Relaxed structures: I41/a BaMoO4(001) on P63/mmc MoSe2(0001)

3 cells of BaMoO4(001) on 10 of MoSe2(0001), with [100] along [1-100]; the film is strained by +2.6% and −1.3% in the plane and −0.6% along its normal. The learned potential PET-MAD placed the film on the substrate, for up to three pairs of terminations. DFT then relaxed up to 6 Å on each side of the interface, with the rest of the substrate held and the rest of the film rigid, and the same atoms of each slab alone.

The strained slab of I41/a BaMoO4(001) alone (18 Ba, 18 Mo and 72 O atoms), relaxed in r2SCAN+rVV10:
108
Lattice="0 5.733 0 -16.5498 0 0 0 0 30.72" pbc="T T F"
O -13.843 0.073 6.61
O -8.325 0.072 6.61
O -2.808 0.073 6.611
O -15.386 3.362 6.609
O -9.869 3.361 6.609
O -4.353 3.362 6.609
Ba -11.843 1.704 7.547
Ba -6.326 1.704 7.547
Ba -0.809 1.705 7.547
Mo -14.606 4.578 7.602
Mo -9.089 4.578 7.602
Mo -3.573 4.578 7.602
O -13.304 3.772 8.535
O -7.787 3.771 8.536
O -2.271 3.771 8.535
O -15.895 5.378 8.557
O -10.379 5.378 8.557
O -4.862 5.378 8.557
O -13.324 0.99 9.695
O -7.808 0.99 9.695
O -2.291 0.99 9.695
O -15.882 2.42 9.695
O -10.366 2.42 9.695
O -4.849 2.42 9.695
Mo -14.605 1.701 10.696
Mo -9.088 1.701 10.696
Mo -3.572 1.701 10.696
Ba -11.849 4.568 10.663
Ba -6.332 4.568 10.664
Ba -0.816 4.568 10.663
O -15.316 0.392 11.669
O -9.8 0.392 11.669
O -4.283 0.392 11.669
O -13.894 3.01 11.669
O -8.378 3.01 11.669
O -2.861 3.01 11.669
O -12.562 0.397 12.774
O -7.045 0.397 12.774
O -1.529 0.397 12.774
O -11.137 3.012 12.778
O -5.62 3.012 12.778
O -0.104 3.012 12.778
Mo -11.851 1.703 13.75
Mo -6.335 1.703 13.75
Mo -0.818 1.703 13.75
Ba -14.608 4.569 13.796
Ba -9.091 4.569 13.796
Ba -3.575 4.569 13.796
O -16.097 1.022 14.772
O -10.581 1.022 14.772
O -5.064 1.022 14.772
O -13.126 2.378 14.772
O -7.61 2.378 14.772
O -2.093 2.378 14.772
O -16.095 3.891 15.945
O -10.579 3.891 15.945
O -5.062 3.891 15.945
O -13.125 5.246 15.952
O -7.608 5.246 15.952
O -2.092 5.246 15.952
Ba -14.609 1.702 16.925
Ba -9.092 1.702 16.925
Ba -3.576 1.702 16.925
Mo -11.849 4.569 16.971
Mo -6.332 4.569 16.971
Mo -0.816 4.569 16.971
O -11.136 0.143 17.944
O -5.62 0.143 17.944
O -0.103 0.143 17.944
O -12.558 3.259 17.944
O -7.041 3.259 17.944
O -1.525 3.259 17.944
O -15.32 3.263 19.049
O -9.803 3.263 19.049
O -4.287 3.263 19.049
O -13.895 0.145 19.053
O -8.379 0.145 19.053
O -2.862 0.145 19.053
Mo -14.608 4.569 20.023
Mo -9.092 4.569 20.023
Mo -3.575 4.569 20.023
Ba -11.851 1.702 20.067
Ba -6.334 1.702 20.067
Ba -0.817 1.702 20.067
O -13.325 3.857 21.019
O -7.808 3.857 21.019
O -2.292 3.857 21.019
O -15.893 5.279 21.02
O -10.376 5.279 21.02
O -4.859 5.279 21.02
O -13.305 0.91 22.208
O -7.789 0.91 22.208
O -2.272 0.91 22.208
O -15.902 2.501 22.194
O -10.385 2.501 22.194
O -4.868 2.501 22.194
Mo -14.607 1.708 23.146
Mo -9.091 1.708 23.146
Mo -3.574 1.708 23.146
Ba -11.847 4.57 23.18
Ba -6.33 4.57 23.18
Ba -0.814 4.57 23.18
O -15.385 0.48 24.129
O -9.869 0.48 24.129
O -4.352 0.48 24.129
O -13.84 2.945 24.127
O -8.324 2.945 24.127
O -2.807 2.945 24.127
